Relaxed crystal structures

ZrCO4 (I41/amd), no spin, relaxed in r2SCAN:
{"group": "I4_1/amd", "origin": 2, "cell": {"a": 6.439, "c": 5.446}, "sites": [["Zr", "4a", 0, 0.75, 0.125], ["C", "4b", 0, 0.25, 0.375], ["O", "16h", 0, 0.0804, 0.2155]]}
